Relaxed structures: Hf3AuN

In Hf3AuN, one N atom in 7 was replaced by C or P. All runs used one cell of 35 atoms, in which the atoms and the lattice relaxed.

Hf3AuN (R-3m), relaxed in r2SCAN:
{"group": "R-3m", "cell": {"a": 6.201, "c": 7.598}, "sites": [["Au", "3a", 0, 0, 0], ["Hf", "9e", 0, 0.5, 0], ["N", "3b", 0, 0, 0.5]]}

Hf3AuN (R-3m), relaxed in PBEsol:
{"group": "R-3m", "cell": {"a": 6.166, "c": 7.554}, "sites": [["Au", "3a", 0, 0, 0], ["Hf", "9e", 0, 0.5, 0], ["N", "3b", 0, 0, 0.5]]}

C substituting for N in Hf3AuN (R-3m), 1 in 7, relaxed in r2SCAN:
{"group": "R-3", "cell": {"a": 16.432, "c": 7.613}, "sites": [["Au", "3a", 0, 0, 0], ["Au", "18f", 0.0478, 0.2389, 0.6672], ["C", "3b", 0, 0, 0.5], ["Hf", "9e", 0, 0.5, 0], ["Hf", "18f", 0.024, 0.1192, 0.3332], ["Hf", "18f", 0.0241, 0.6192, 0.3337], ["Hf", "18f", 0.0713, 0.8571, 0.0001], ["N", "18f", 0.0479, 0.2387, 0.1656]]}

C substituting for N in Hf3AuN (R-3m), 1 in 7, relaxed in PBEsol:
{"group": "R-3", "cell": {"a": 16.34, "c": 7.569}, "sites": [["Au", "3a", 0, 0, 0], ["Au", "18f", 0.0478, 0.2389, 0.6671], ["C", "3b", 0, 0, 0.5], ["Hf", "9e", 0, 0.5, 0], ["Hf", "18f", 0.024, 0.1193, 0.333], ["Hf", "18f", 0.0241, 0.6191, 0.3338], ["Hf", "18f", 0.0712, 0.8571, 0.0002], ["N", "18f", 0.0479, 0.2387, 0.1657]]}

P substituting for N in Hf3AuN (R-3m), 1 in 7, relaxed in r2SCAN:
{"group": "R-3", "cell": {"a": 16.592, "c": 7.68}, "sites": [["Au", "3a", 0, 0, 0], ["Au", "18f", 0.0478, 0.2401, 0.6675], ["Hf", "9e", 0, 0.5, 0], ["Hf", "18f", 0.0241, 0.6202, 0.3382], ["Hf", "18f", 0.0253, 0.1265, 0.3226], ["Hf", "18f", 0.0717, 0.8555, 0.0006], ["N", "18f", 0.0494, 0.2426, 0.1589], ["P", "3b", 0, 0, 0.5]]}

P substituting for N in Hf3AuN (R-3m), 1 in 7, relaxed in PBEsol:
{"group": "R-3", "cell": {"a": 16.497, "c": 7.636}, "sites": [["Au", "3a", 0, 0, 0], ["Au", "18f", 0.0477, 0.2395, 0.6669], ["Hf", "9e", 0, 0.5, 0], ["Hf", "18f", 0.0239, 0.6202, 0.3389], ["Hf", "18f", 0.0249, 0.1265, 0.322], ["Hf", "18f", 0.0717, 0.8552, 0.0009], ["N", "18f", 0.0495, 0.2426, 0.159], ["P", "3b", 0, 0, 0.5]]}
